Relaxed crystal structures

CuRhO2 (R-3m), relaxed in r2SCAN+U:
{"group": "R-3m", "cell": {"a": 3.069, "c": 15.215}, "sites": [["Cu", "3a", 0, 0, 0], ["Rh", "3b", 0, 0, 0.5], ["O", "6c", 0, 0, 0.2377]]}
